Relaxed surfaces of Ba2VS4 (Pnma)

Miller indices refer to the conventional cell with roughly a = 9.1 Å, b = 6.8 Å, c = 12.3 Å. A slab's termination, or an adsorbate's site, needn't be the most stable one. Unless it was free, the lattice is the bulk crystal's, which may come from another functional.

A (101) slab (16 Ba, 32 S and 8 V atoms, net moment 8 μB), relaxed in r2SCAN:
56
Lattice="6.7489 0 0 0 15.3377 0 0 0 30.1799" pbc="T T F"
S 0.065 12.172 8.032
S 3.309 12.172 8.032
Ba 1.687 3.835 8.438
S 5.062 4.431 8.426
V 5.062 11.964 9.189
Ba 1.687 9.797 9.837
S 5.062 9.905 9.94
S 0.075 1.722 10.048
S 3.299 1.722 10.048
Ba 1.687 14.196 9.951
V 5.062 3.01 10.148
S 1.687 6.334 10.201
Ba 5.062 6.795 10.487
S 5.062 13.43 10.807
S 5.062 4.112 12.104
S 1.687 11.699 12.104
V 1.687 6.953 12.456
Ba 1.687 3.094 12.559
S 3.42 8.296 12.764
S 6.704 8.296 12.764
S 1.687 15.263 12.845
Ba 5.062 11.022 12.98
Ba 5.062 0.138 13.339
V 1.687 13.234 13.687
S 1.687 5.655 14.303
Ba 5.062 6.216 14.708
S 3.428 13.089 14.988
S 6.695 13.089 14.988
S 0.053 2.249 15.192
S 3.321 2.249 15.192
Ba 1.687 9.122 15.472
S 5.062 9.683 15.877
V 5.062 2.104 16.493
Ba 1.687 15.2 16.841
Ba 1.687 4.315 17.2
S 5.062 0.075 17.335
S 0.045 7.042 17.416
S 3.329 7.042 17.416
Ba 5.062 12.244 17.621
V 5.062 8.385 17.724
S 5.062 3.639 18.076
S 1.687 11.226 18.076
S 1.687 1.908 19.373
Ba 1.687 8.543 19.693
S 5.062 9.004 19.979
V 1.687 12.328 20.032
S 3.45 13.615 20.132
S 6.674 13.615 20.132
Ba 5.062 1.142 20.229
S 1.687 5.433 20.24
Ba 5.062 5.541 20.343
V 1.687 3.374 20.991
Ba 5.062 11.503 21.742
S 1.687 10.906 21.754
S 3.44 3.166 22.148
S 6.684 3.166 22.148

A (210) slab (24 Ba, 48 S and 12 V atoms, net moment 12 μB), relaxed in r2SCAN with the first 28 atoms held:
84
Lattice="12.3548 0 0 0 16.2726 0 0 0 28.3927" pbc="T T F"
S 5.007 5.751 12.833
S 1.17 13.888 12.833
S 1.853 3.686 12.954
S 4.324 11.822 12.954
Ba 8.319 1.519 13.077
Ba 10.213 9.655 13.077
S 5.042 1.466 13.155
S 1.135 9.602 13.155
V 7.1 5.359 13.416
V 11.432 13.495 13.416
S 8.03 7.318 13.6
S 10.502 15.455 13.6
Ba 11.328 4.885 14.119
Ba 7.204 13.022 14.119
Ba 1.027 0.713 14.274
Ba 5.151 8.849 14.274
S 1.853 6.416 14.792
S 4.324 14.552 14.792
V 5.255 0.239 14.977
V 0.923 8.376 14.977
S 7.312 4.132 15.237
S 11.22 12.268 15.237
Ba 4.036 4.08 15.316
Ba 2.141 12.216 15.316
S 10.502 1.912 15.439
S 8.03 10.049 15.439
S 11.184 7.983 15.56
S 7.348 16.119 15.56
S 9.884 6.794 8.173
S 8.648 14.93 8.173
S 5.43 0.424 9.17
S 0.748 8.561 9.17
S 1.411 4.114 9.559
Ba 10.401 4.204 9.615
V 11.067 7.947 9.574
S 4.767 12.25 9.559
Ba 8.132 12.341 9.615
V 7.466 16.083 9.574
S 8.73 1.543 9.913
S 9.802 9.68 9.913
Ba 7.467 7.606 10.524
Ba 11.066 15.743 10.524
Ba 4.601 3.105 10.733
Ba 1.577 11.241 10.733
S 1.816 0.704 10.881
S 4.361 8.84 10.881
V 0.998 2.723 11.196
V 5.179 10.86 11.196
S 7.833 4.444 11.503
Ba 1.97 6.739 11.523
S 11.104 6.752 11.479
S 10.699 12.58 11.503
Ba 4.207 14.876 11.523
S 7.428 14.888 11.479
S 11.284 2.393 11.948
S 7.248 10.529 11.948
S 1.071 3.205 16.445
S 5.106 11.341 16.445
S 4.522 1.154 16.889
S 4.927 6.982 16.914
Ba 8.148 6.995 16.87
S 1.655 9.29 16.889
S 1.251 15.119 16.914
Ba 10.384 15.131 16.87
V 11.357 2.875 17.197
V 7.176 11.011 17.197
S 10.538 4.895 17.512
S 7.994 13.031 17.512
Ba 7.754 2.493 17.66
Ba 10.778 10.629 17.66
Ba 1.289 6.128 17.869
Ba 4.888 14.264 17.869
S 3.624 4.055 18.48
S 2.553 12.191 18.48
Ba 1.954 1.394 18.778
S 10.944 1.484 18.834
V 4.889 5.787 18.818
Ba 4.223 9.53 18.778
S 7.588 9.62 18.834
V 1.288 13.924 18.818
S 6.925 5.174 19.222
S 11.607 13.31 19.222
S 3.707 6.941 20.22
S 2.471 15.077 20.22

A (111) slab (24 Ba, 48 S and 12 V atoms, net moment 12 μB), relaxed in r2SCAN with the first 34 atoms held:
84
Lattice="11.3204 0 0 4.0235 13.4907 0 0 0 30.5696" pbc="T T F"
Ba 8.849 3.542 12.54
Ba 4.005 2.278 12.647
S 12.082 3.137 12.745
S 7.285 12.53 12.862
Ba 4.042 13.389 12.961
Ba 10.518 12.125 13.068
S 2.922 6.278 13.523
S 6.472 5.427 13.677
Ba 7.691 8.524 13.785
S 6.571 1.612 14.435
S 10.933 9.178 14.351
S 10.094 5.795 14.538
V 4.685 5.947 14.808
Ba 2.846 9.302 14.788
V 7.01 12.599 15.021
S 12.921 12.297 15.092
S 10.12 2.076 15.166
S 5.224 11.415 15.404
V 8.334 0.892 15.549
S 2.422 1.193 15.478
Ba 12.497 4.189 15.782
V 10.659 7.543 15.762
S 5.25 7.696 16.032
S 8.773 11.879 16.134
S 4.41 4.312 16.219
Ba 7.653 4.967 16.784
S 8.872 8.064 16.893
S 12.422 7.212 17.046
Ba 4.825 1.366 17.502
Ba 11.302 0.102 17.609
S 8.059 0.961 17.707
S 3.262 10.354 17.824
Ba 11.339 11.213 17.923
Ba 6.495 9.948 18.03
S 7.27 0.77 7.805
Ba 10.232 0.891 8.537
Ba 4.204 2.223 8.485
S 10.544 8.126 8.65
S 7.002 8.519 8.741
Ba 11.477 11.146 9.218
S 3.475 11.398 9.201
S 2.959 7.907 9.488
S 10.568 3.794 9.607
V 8.8 8.262 9.85
S 1.68 1.038 9.915
V 7.021 1.233 10.015
Ba 6.583 11.409 10.032
S 2.851 4.393 10.175
S 9.224 13.415 10.369
S 6.303 3.332 10.48
V 1.067 3.134 10.567
V 3.295 9.685 10.635
Ba 5.336 6.405 10.823
S 9.102 9.99 11.123
S 8.612 6.604 11.216
S 8.76 0.445 11.255
Ba 11.941 6.834 11.406
S 12.813 10.046 11.834
S 5.024 9.522 12.052
S 10.32 3.968 18.518
S 2.531 3.445 18.736
Ba 3.403 6.657 19.164
S 6.584 13.046 19.315
S 6.242 3.501 19.446
S 6.732 6.887 19.354
Ba 10.008 7.085 19.746
V 12.049 3.806 19.935
V 14.277 10.356 20.003
S 9.041 10.159 20.09
S 6.12 0.076 20.201
S 12.493 9.098 20.395
Ba 8.761 2.082 20.538
V 8.323 12.258 20.554
V 6.544 5.229 20.72
S 13.664 12.453 20.655
S 4.776 9.697 20.963
S 12.385 5.584 21.081
S 11.869 2.093 21.368
Ba 3.867 2.345 21.352
S 8.342 4.972 21.829
S 4.8 5.365 21.92
Ba 5.112 12.599 22.033
Ba 11.14 11.268 22.085
S 8.074 12.721 22.765

A (111) slab (40 Ba, 80 S and 20 V atoms, net moment 20 μB), relaxed in r2SCAN with the first 34 atoms held:
140
Lattice="11.3204 0 0 4.0235 13.4907 0 0 0 40.494" pbc="T T F"
Ba 4.825 1.366 17.502
Ba 11.302 0.102 17.609
S 8.059 0.961 17.707
S 3.262 10.354 17.824
Ba 11.339 11.213 17.923
Ba 6.495 9.948 18.03
S 10.219 4.102 18.486
S 2.448 3.251 18.639
Ba 3.667 6.348 18.748
S 6.91 7.002 19.313
S 6.571 12.926 19.397
S 6.071 3.619 19.5
V 11.982 3.771 19.77
Ba 10.143 7.125 19.75
V 14.307 10.423 19.983
S 8.898 10.121 20.054
S 10.12 13.39 20.128
S 12.521 9.239 20.366
S 13.743 12.508 20.44
V 8.334 12.206 20.511
Ba 8.474 2.013 20.744
V 6.635 5.367 20.724
S 12.546 5.519 20.994
S 4.75 9.702 21.097
S 11.707 2.136 21.181
Ba 3.63 2.79 21.746
S 4.849 5.887 21.855
S 8.398 5.036 22.008
Ba 4.825 12.681 22.464
Ba 11.302 11.416 22.571
S 8.059 12.275 22.67
S 10.558 8.177 22.787
Ba 7.316 9.036 22.885
Ba 2.471 7.772 22.992
S 7.221 0.813 7.857
Ba 4.341 2.315 8.354
Ba 10.188 1.024 8.533
S 10.536 8.31 8.656
S 7.004 8.677 8.771
Ba 11.458 11.27 9.334
S 1.777 1.107 9.43
S 3.013 8.015 9.442
S 3.44 11.523 9.354
S 10.675 3.941 9.627
V 8.801 8.408 9.879
V 6.998 1.306 10.081
S 2.945 4.425 10.09
Ba 6.565 11.551 10.091
V 1.202 3.079 10.415
S 5.195 0.051 10.494
S 6.382 3.444 10.458
V 3.27 9.746 10.686
Ba 5.384 6.501 10.767
S 8.638 6.695 11.16
Ba 12.005 6.744 11.18
S 9.064 10.1 11.217
S 8.763 0.546 11.283
S 12.757 9.988 11.878
S 4.993 9.577 12.095
Ba 8.934 3.613 12.421
S 0.928 2.876 12.597
Ba 4.114 2.605 12.777
S 7.169 12.792 12.902
Ba 15.262 13.367 13.099
Ba 10.418 12.23 13.228
S 2.986 6.193 13.428
S 6.532 5.512 13.609
Ba 7.719 8.529 13.823
S 10.198 5.894 14.385
S 6.547 1.668 14.508
S 10.879 9.384 14.591
Ba 2.793 9.263 14.729
V 4.717 5.992 14.771
S 12.95 12.34 15.095
V 6.951 12.664 15.063
S 10.08 2.197 15.154
S 5.219 11.391 15.409
V 8.346 0.944 15.553
S 2.337 1.215 15.626
Ba 12.506 4.21 15.723
V 10.675 7.576 15.736
S 5.251 7.727 16.017
S 8.74 11.907 16.132
S 4.425 4.331 16.165
Ba 7.685 4.889 16.728
S 8.852 7.933 16.894
S 12.436 7.196 17.011
S 6.181 1.942 23.483
S 9.765 1.206 23.6
Ba 10.932 4.249 23.766
S 2.872 4.807 24.329
S 13.901 10.722 24.362
S 2.046 1.411 24.477
V 7.942 1.563 24.758
Ba 6.111 4.928 24.771
S 4.96 7.923 24.868
V 10.272 8.195 24.941
S 6.101 11.238 25.085
S 8.537 6.941 25.34
V 4.369 9.965 25.431
S 9.691 10.289 25.399
V 2.58 3.146 25.723
Ba 8.528 13.366 25.765
S 11.762 13.245 25.903
S 12.07 7.471 25.986
S 8.419 3.244 26.109
Ba 10.899 0.609 26.671
S 12.085 3.626 26.885
S 4.31 2.946 27.066
Ba 12.223 10.399 27.267
Ba 7.379 9.262 27.395
S 4.152 9.837 27.592
Ba 3.183 6.534 27.717
S 6.369 6.263 27.897
Ba 9.684 5.525 28.073
S 6.328 13.052 28.399
S 9.884 12.641 28.616
S 9.854 8.592 29.211
Ba 6.612 2.394 29.314
S 9.979 2.443 29.334
S 13.577 12.528 29.277
Ba 1.912 2.638 29.727
V 8.051 12.883 29.808
S 12.235 5.695 30.036
S 13.422 9.087 30
V 6.095 6.059 30.079
S 4.352 4.713 30.404
V 11.619 7.832 30.413
Ba 4.755 11.078 30.403
V 9.817 0.731 30.615
S 7.943 5.198 30.867
S 4.284 1.123 31.052
S 5.52 8.031 31.064
S 7.881 11.106 31.14
Ba 11.183 11.359 31.16
S 0.293 0.462 31.723
S 8.082 0.828 31.838
Ba 8.43 8.114 31.961
Ba 2.956 6.823 32.14
S 11.397 8.325 32.637

A (211) slab (24 Ba, 48 S and 12 V atoms, net moment 12 μB), relaxed in r2SCAN with the first 34 atoms held:
84
Lattice="14.0779 0 0 -6.4708 14.9307 0 0 0 27.9452" pbc="T T F"
Ba -3.328 9.415 11.796
S 8.875 3.111 12.013
S 5.45 12.745 12.096
S 5.393 3.019 12.243
S 1.968 12.653 12.327
Ba 0.092 6.349 12.544
S 3.616 8.698 12.646
S -0.187 1.087 12.834
S 10.854 6.22 12.818
S -5.071 12.035 13.133
V -3.235 13.259 13.186
S -1.589 11.836 13.281
Ba 6.492 10.001 13.527
V 3.804 13.022 13.495
Ba 6.947 0.453 13.747
S 10.263 0.221 13.943
Ba 2.688 2.276 13.865
S 3.815 5.311 14.002
Ba 11.39 3.256 14.08
Ba 7.131 5.08 14.198
V 3.803 7.442 14.45
Ba 1.115 10.462 14.418
S 9.197 8.627 14.665
V 10.842 7.204 14.76
S -1.399 8.428 14.813
S 0.187 4.445 15.111
S -3.247 14.244 15.128
S 3.991 11.766 15.3
Ba 7.515 14.114 15.402
S 5.64 7.81 15.618
S 8.685 2.513 15.702
S 2.158 7.718 15.849
S 5.203 2.422 15.932
Ba -3.143 11.049 16.149
S 0.71 10.486 8.407
Ba 0.055 4.929 8.664
S 5.447 7.881 8.728
S 9 8.334 8.894
S 13.531 1.21 9.179
S 6.927 4.103 9.201
S -1.684 7.382 9.211
V 0.094 8.687 9.506
S 1.807 7.256 9.635
V 7.135 8.487 9.885
Ba 3.533 10.123 10.033
Ba 9.583 5.503 10.109
S 7.373 0.524 10.362
S 6.849 10.557 10.351
Ba -0.415 12.597 10.469
Ba 8.066 13.66 10.691
V 7.039 2.671 10.799
Ba 4.417 5.688 10.805
Ba 10.594 0.783 10.862
S 12.242 3.855 10.946
V -0.078 2.414 11.011
S 1.709 3.831 11.023
S -3.02 14.463 11.368
S -0.178 9.453 11.567
S 7.242 7.263 11.718
S 0.365 13.2 16.227
S 7.785 11.01 16.378
S 10.627 6 16.577
S 12.368 1.702 16.922
V 0.078 3.119 16.934
S 1.836 1.678 16.999
V 7.039 2.862 17.146
Ba 3.484 4.75 17.083
Ba 3.19 14.776 17.14
Ba -0.459 6.803 17.254
Ba 8.023 7.866 17.476
S 6.705 5.009 17.583
S 0.758 9.906 17.595
Ba 4.494 0.029 17.836
Ba 4.074 10.34 17.913
V 0.472 11.976 18.06
S 5.8 13.208 18.31
V 7.513 11.776 18.44
S 7.15 1.43 18.744
S -4.787 13.081 18.734
S 0.547 4.323 18.766
S -1.393 12.129 19.051
S 2.16 12.582 19.217
Ba -0.055 0.603 19.281
S 6.897 9.977 19.538

A (312) slab (40 Ba, 80 S and 20 V atoms, net moment 20 μB), relaxed in r2SCAN with the first 66 atoms held:
140
Lattice="16.7569 0 0 -3.6728 17.926 0 0 0 30.2159" pbc="T T F"
S 7.238 1.843 12.224
Ba 8.685 9.197 12.164
V 5.416 6.826 12.371
Ba 0.538 9.244 12.519
S 12.31 15.69 12.53
S 3.492 7.874 12.64
Ba -1.492 14.321 12.651
V 10.386 16.739 12.799
S 12.237 3.795 12.946
Ba 7.117 14.368 13.006
S 3.57 2.026 13.084
S 3.902 13.975 13.065
S 14.58 0.862 13.317
S 10.575 6.84 13.336
V 2.009 12.926 13.307
Ba 1.948 4.918 13.397
S 6.32 10.97 13.58
Ba 10.482 0.994 13.82
S -1.929 10.997 13.778
S 15.013 6.929 13.915
Ba 2.602 16.932 13.873
S 6.764 6.956 14.113
Ba 11.136 13.008 14.296
V 11.075 5 14.386
S 2.509 11.086 14.357
S -1.496 17.064 14.376
S 9.182 3.951 14.628
S 9.515 15.9 14.609
Ba 5.967 3.558 14.687
S 0.847 14.131 14.747
V 2.698 1.187 14.894
Ba 14.576 3.605 15.042
S 9.592 10.052 15.053
S 0.774 2.236 15.163
Ba 12.546 8.682 15.174
V 7.668 11.1 15.322
Ba 4.399 8.729 15.529
S 5.846 16.083 15.469
S 1.184 8.336 15.588
S -2.821 14.314 15.606
V -0.709 7.288 15.83
S 8.189 13.15 15.84
S 7.857 1.201 15.858
Ba 12.314 17.206 15.92
S 3.602 5.332 16.103
S 12.11 5.358 16.301
Ba 4.091 13.281 16.343
S 12.295 1.291 16.437
Ba -0.116 11.294 16.396
S 4.046 1.317 16.636
Ba 8.418 7.369 16.818
S -0.209 5.447 16.88
S 12.543 11.425 16.899
V 4.684 17.287 16.909
S 6.796 10.261 17.132
Ba -0.424 15.845 17.209
S 2.791 16.239 17.151
S 14.886 8.492 17.27
V 13.064 13.475 17.417
S 6.874 4.413 17.576
Ba 8.185 15.893 17.564
Ba 9.828 3.043 17.697
S 11.14 14.523 17.686
V 4.95 5.461 17.845
S 3.128 10.444 17.991
Ba 1.681 3.091 18.052
S 8.938 13.287 8.126
S 0.856 14.786 8.123
S 3.043 0.07 8.272
S 7.262 0.276 9.021
S 14.81 4.418 9.042
Ba -0.971 12.394 9.107
V -0.34 16.178 9.254
S 7.525 10.403 9.428
S -2.265 15.259 9.599
Ba 3.305 6.158 9.701
S 1.906 3.422 9.751
V 7.966 12.435 9.777
Ba 11.179 14.498 9.863
Ba 3.356 15.139 10.083
V -0.063 4.422 10.195
S 6.038 13.391 10.159
Ba 4.77 1.734 10.275
S -1.633 9.554 10.352
S 10.222 2.161 10.515
S 6.29 7.649 10.506
V 8.502 0.785 10.709
Ba 13.396 2.116 10.695
S 0.51 6.535 10.766
S 13.275 12.5 10.919
S 9.22 16.757 10.949
Ba 13.878 6.69 11.164
Ba 4.718 10.694 11.161
S 1.294 12.307 11.21
S 0.626 16.555 11.211
S 9.301 12.586 11.55
Ba 8.539 4.623 11.689
S 5.045 4.682 11.749
V 13.794 10.569 11.838
Ba 0.791 0.752 11.93
S 5.305 16.891 11.882
S 11.995 9.396 12.027
S -0.7 3.529 12.126
S 11.066 8.758 18.09
S 15.128 2.892 18.189
Ba 9.575 11.536 18.286
S 1.388 13.322 18.334
V 13.329 1.718 18.378
S 5.321 7.606 18.467
Ba 1.827 7.665 18.527
S -2.607 17.627 18.666
S 6.068 13.658 19.005
S 5.399 17.906 19.006
Ba 5.648 1.594 19.055
Ba 13.244 5.597 19.051
S -2.526 13.456 19.267
S 10.175 17.713 19.297
S 9.856 5.752 19.45
Ba 13.727 10.171 19.521
V 1.864 11.502 19.507
S 4.076 4.639 19.71
S 0.144 10.126 19.701
S 11.999 2.733 19.864
Ba 5.596 10.553 19.941
V 10.429 7.866 20.021
Ba 3.338 15.074 20.133
S 0.656 16.823 20.057
Ba 12.271 15.715 20.353
V -1.272 17.778 20.439
Ba 7.061 6.129 20.515
S 8.46 8.865 20.465
S 8.958 14.954 20.617
S 2.841 1.884 20.788
V 7.033 14.036 20.962
Ba 7.664 17.819 21.108
S 12.312 7.869 21.173
S 3.104 12.011 21.195
S 7.323 12.217 21.944
S 5.838 15.427 22.093
S -2.245 16.927 22.09

A (100) slab (16 Ba, 32 S and 8 V atoms, net moment 8 μB), relaxed in r2SCAN:
56
Lattice="6.7489 0 0 0 12.3548 0 0 0 36.063" pbc="T T F"
Ba 1.687 7.087 8.247
S 0.062 4.473 8.288
S 3.312 4.473 8.288
S 5.062 7.518 8.575
V 5.062 5.382 9.114
Ba 1.687 3.819 10.982
S 1.687 8.103 11.122
S 5.062 5.129 11.287
Ba 5.062 8.248 11.647
S 0.096 1.635 12.594
S 3.278 1.635 12.594
Ba 1.687 11.082 12.712
S 5.062 11.018 12.924
V 1.687 7.127 13.26
V 5.062 0.808 13.488
S 1.687 4.934 13.801
S 3.427 7.951 14.353
S 6.696 7.951 14.353
Ba 5.062 5.135 14.521
Ba 1.687 2.143 15.419
S 5.062 1.136 15.681
S 1.687 11.178 15.698
Ba 5.062 10.197 15.993
Ba 1.687 7.28 17.048
S 0.046 4.377 17.228
S 3.329 4.377 17.228
S 5.062 7.417 17.63
V 1.687 11.472 17.884
V 5.062 5.294 18.179
S 1.687 1.239 18.433
S 3.42 10.554 18.835
S 6.703 10.554 18.835
Ba 5.062 1.102 19.015
Ba 1.687 4.019 20.07
S 5.062 5.001 20.365
S 1.687 7.313 20.382
Ba 5.062 8.32 20.644
Ba 1.687 11.312 21.542
S 0.053 1.774 21.71
S 3.322 1.774 21.71
S 5.062 11.112 22.262
V 1.687 6.985 22.575
V 5.062 0.95 22.803
S 1.687 4.84 23.139
Ba 5.062 4.905 23.351
S 3.471 7.812 23.469
S 6.653 7.812 23.469
Ba 1.687 2.07 24.416
S 1.687 11.307 24.776
S 5.062 1.926 24.941
Ba 5.062 9.997 25.081
V 1.687 11.559 26.949
S 1.687 1.341 27.488
Ba 5.062 0.909 27.816
S 3.437 10.65 27.776
S 6.687 10.65 27.776

A (102) slab (16 Ba, 32 S and 8 V atoms, net moment 8 μB), relaxed in r2SCAN with the first 22 atoms held:
56
Lattice="6.7489 0 0 0 21.9786 0 0 0 26.3343" pbc="T T F"
V 5.062 17.021 11.237
S 3.416 12.158 11.287
S 6.708 12.158 11.287
Ba 1.687 19.248 11.276
S 5.062 2.933 11.618
Ba 1.687 14.901 12.153
Ba 1.687 2.092 12.264
S 5.062 18.957 12.295
S 5.062 15.263 12.572
Ba 1.687 8.825 13.009
S 1.687 5.114 13.143
S 5.062 9.348 13.191
Ba 5.062 5.637 13.325
S 1.687 21.177 13.762
S 1.687 17.484 14.039
Ba 5.062 12.369 14.07
Ba 5.062 21.539 14.181
S 1.687 11.529 14.716
S 0.041 2.304 15.047
S 3.333 2.304 15.047
Ba 5.062 17.193 15.058
V 1.687 19.419 15.098
S 5.062 1.913 8.004
Ba 1.687 1.261 8.213
S 1.687 13.426 8.509
Ba 5.062 4.78 9.178
S 1.687 9.849 9.276
Ba 5.062 14.085 9.381
S 1.687 3.96 9.452
V 1.687 11.865 9.974
S 0.054 16.714 9.979
S 3.321 16.714 9.979
V 5.062 1.21 10.138
Ba 5.062 9.591 10.209
S 0.064 21.925 10.476
S 3.31 21.925 10.476
S 3.457 6.969 10.755
S 6.666 6.969 10.755
V 1.687 5.672 10.953
V 5.062 8.79 15.382
S 0.083 7.492 15.58
S 3.292 7.492 15.58
S 3.439 14.516 15.859
S 6.685 14.516 15.859
Ba 1.687 4.871 16.126
V 1.687 13.252 16.196
V 5.062 2.597 16.36
S 3.428 19.726 16.355
S 6.695 19.726 16.355
S 5.062 10.501 16.882
Ba 1.687 0.376 16.953
S 5.062 4.613 17.058
Ba 1.687 9.681 17.156
S 5.062 1.036 17.826
Ba 5.062 13.201 18.122
S 1.687 12.549 18.331

A (103) slab (24 Ba, 48 S and 12 V atoms, net moment 12 μB), relaxed in r2SCAN with the first 36 atoms held:
84
Lattice="6.7489 0 0 0 29.9346 0 0 0 29.2756" pbc="T T F"
S 0.041 10.433 12.387
S 3.333 10.433 12.387
S 1.687 3.562 12.555
S 5.062 18.746 12.653
Ba 1.687 24.789 13.018
S 5.062 25.336 13.108
V 1.687 5.65 13.267
Ba 1.687 13.107 13.282
Ba 1.687 18.029 13.432
Ba 5.062 28.463 13.458
Ba 5.062 3.45 13.608
V 5.062 10.907 13.623
S 1.687 21.156 13.783
Ba 5.062 21.702 13.873
S 1.687 27.745 14.238
S 5.062 12.995 14.336
S 3.416 6.124 14.503
S 6.708 6.124 14.503
S 3.416 0.965 14.879
S 6.708 0.965 14.879
Ba 1.687 8.974 14.888
S 5.062 9.403 15.24
V 5.062 25.112 15.304
V 1.687 29.658 15.338
S 1.687 15.433 15.402
Ba 5.062 15.861 15.754
S 0.041 23.871 15.763
S 3.333 23.871 15.763
S 0.041 18.712 16.139
S 3.333 18.712 16.139
S 1.687 11.841 16.306
S 5.062 27.025 16.404
Ba 1.687 3.133 16.769
S 5.062 3.68 16.859
V 1.687 13.929 17.019
Ba 1.687 21.386 17.034
S 1.687 28.511 7.682
Ba 5.062 29.413 8.489
S 0.059 2.138 8.694
S 3.315 2.138 8.694
S 1.687 25.163 9.186
S 5.062 17.15 9.263
V 1.687 27.287 9.433
Ba 1.687 16.546 9.581
Ba 1.687 4.638 9.659
V 5.062 2.698 9.882
Ba 5.062 20.171 9.945
Ba 5.062 25.107 10.098
S 1.687 19.419 10.354
S 5.062 4.819 10.567
S 3.417 27.845 10.665
S 6.706 27.845 10.665
S 3.454 22.607 11.12
S 6.67 22.607 11.12
Ba 1.687 0.688 11.204
S 5.062 1.155 11.495
V 5.062 16.803 11.484
V 1.687 21.357 11.548
S 1.687 7.063 11.566
S 0.064 15.613 12.026
S 3.31 15.613 12.026
Ba 5.062 7.61 12.182
Ba 1.687 26.313 16.928
Ba 5.062 6.795 17.218
Ba 5.062 11.738 17.366
V 5.062 19.208 17.415
Ba 5.062 0.198 17.503
S 1.687 29.316 17.531
S 5.062 21.324 17.814
S 1.687 6.156 18.023
S 3.428 14.434 18.206
S 6.695 14.434 18.206
Ba 1.687 17.123 18.335
S 3.448 9.245 18.671
S 6.675 9.245 18.671
V 5.062 3.461 19.075
S 5.062 17.866 19.087
V 1.687 8.067 19.213
S 0.067 2.25 19.456
S 3.307 2.25 19.456
S 5.062 5.358 20.296
Ba 1.687 4.624 20.693
Ba 5.062 8.265 21.089
S 1.687 7.645 21.424

A (213) slab (32 Ba, 64 S and 16 V atoms, net moment 16 μB), relaxed in r2SCAN with the first 46 atoms held:
112
Lattice="16.2726 0 0 0.5218 16.7487 0 0 0 28.4229" pbc="T T F"
Ba 1.541 12.107 11.94
S 7.318 4.06 12.01
Ba 1.519 3.494 12.201
Ba 13.022 5.02 12.185
S 1.148 8.902 12.208
Ba 16.081 16.181 12.181
S 12.014 11.967 12.521
V 8.419 15.63 12.63
V 5.359 4.622 12.774
V 0.239 7.037 12.868
V 13.974 12.778 13.013
S 10.378 16.441 13.122
S 4.451 2.756 13.434
Ba 4.08 8.165 13.441
Ba 8.849 6.639 13.457
Ba 6.311 12.226 13.461
S 14.552 7.598 13.633
Ba 4.579 16.3 13.702
S 10.521 3.342 13.806
S 9.284 10.725 13.877
S 13.581 14.715 13.996
S 14.807 3.15 14.067
S 15.2 11.391 14.213
S 1.594 14.471 14.21
S 1.466 5.964 14.355
S 3.213 11.147 14.427
S 7.511 15.137 14.546
S 5.751 5.772 14.617
Ba 12.216 9.562 14.721
S 1.72 1.515 14.79
Ba 12.193 0.949 14.981
Ba 7.423 2.475 14.966
S 11.822 6.357 14.989
Ba 10.483 13.636 14.962
S 6.416 9.422 15.301
V 2.821 13.085 15.41
V 16.033 2.077 15.555
V 10.914 4.492 15.649
V 8.376 10.233 15.793
S 4.78 13.896 15.902
S 15.125 0.211 16.215
Ba 3.251 4.094 16.238
Ba 14.754 5.62 16.222
Ba 0.713 9.681 16.242
S 8.954 5.053 16.413
Ba 15.253 13.755 16.483
Ba 0.426 0.255 8.309
S 5.214 8.201 8.341
S 4.013 15.859 8.267
S 9.677 8.277 8.696
S 11.828 2.418 8.786
S 14.287 16.158 8.974
S 6.837 11.434 9.202
S 13.145 7.108 9.414
Ba 6.597 14.516 9.446
Ba 7.246 6.312 9.677
Ba 2.463 7.636 9.675
V 13.365 1.388 9.798
S 1.269 14.411 9.841
V 5.727 9.686 9.883
S 15.29 2.388 9.993
V 11.087 7.287 9.989
V 3.221 15.344 10.228
S 10.167 5.38 10.684
S 3.82 10.165 10.837
Ba 9.383 10.611 10.78
S 16.263 5.885 11.006
S 14.856 12.948 11.002
Ba 12.109 14.864 11.019
Ba 9.67 2.21 11.113
S 2.115 0.515 11.193
S 4.125 5.697 11.235
Ba 14.123 9.498 11.216
S 6.794 0.264 11.351
S 8.869 13.74 11.47
S 6.921 8.746 11.586
S 4.441 13.994 11.553
S 12.646 1.027 11.816
S 11.228 8.399 11.926
S 5.045 0.715 16.497
S 3.627 8.086 16.607
S 9.351 0.368 16.837
S 12.353 11.869 16.869
S 7.925 12.123 16.953
S 9.479 8.85 17.072
S 12.147 3.416 17.188
S 14.158 8.599 17.23
Ba 2.672 16.365 17.207
Ba 6.603 6.904 17.31
S 16.282 3.229 17.417
Ba 4.685 10.999 17.404
S 1.939 12.914 17.421
Ba 7.411 15.251 17.642
S 12.975 15.697 17.586
S 6.106 3.733 17.739
V 13.574 10.518 18.195
V 5.185 1.826 18.434
S 0.982 6.726 18.43
V 11.067 16.176 18.54
V 2.907 7.726 18.624
S 15.526 11.451 18.581
Ba 13.81 1.477 18.748
Ba 9.026 2.802 18.746
S 3.128 2.006 19.009
Ba 10.198 11.346 18.977
S 9.957 14.428 19.221
S 2.507 9.704 19.449
S 4.445 6.696 19.637
S 6.595 0.836 19.727
S 11.058 0.912 20.082
Ba 15.846 8.858 20.114
S 12.781 10.003 20.156
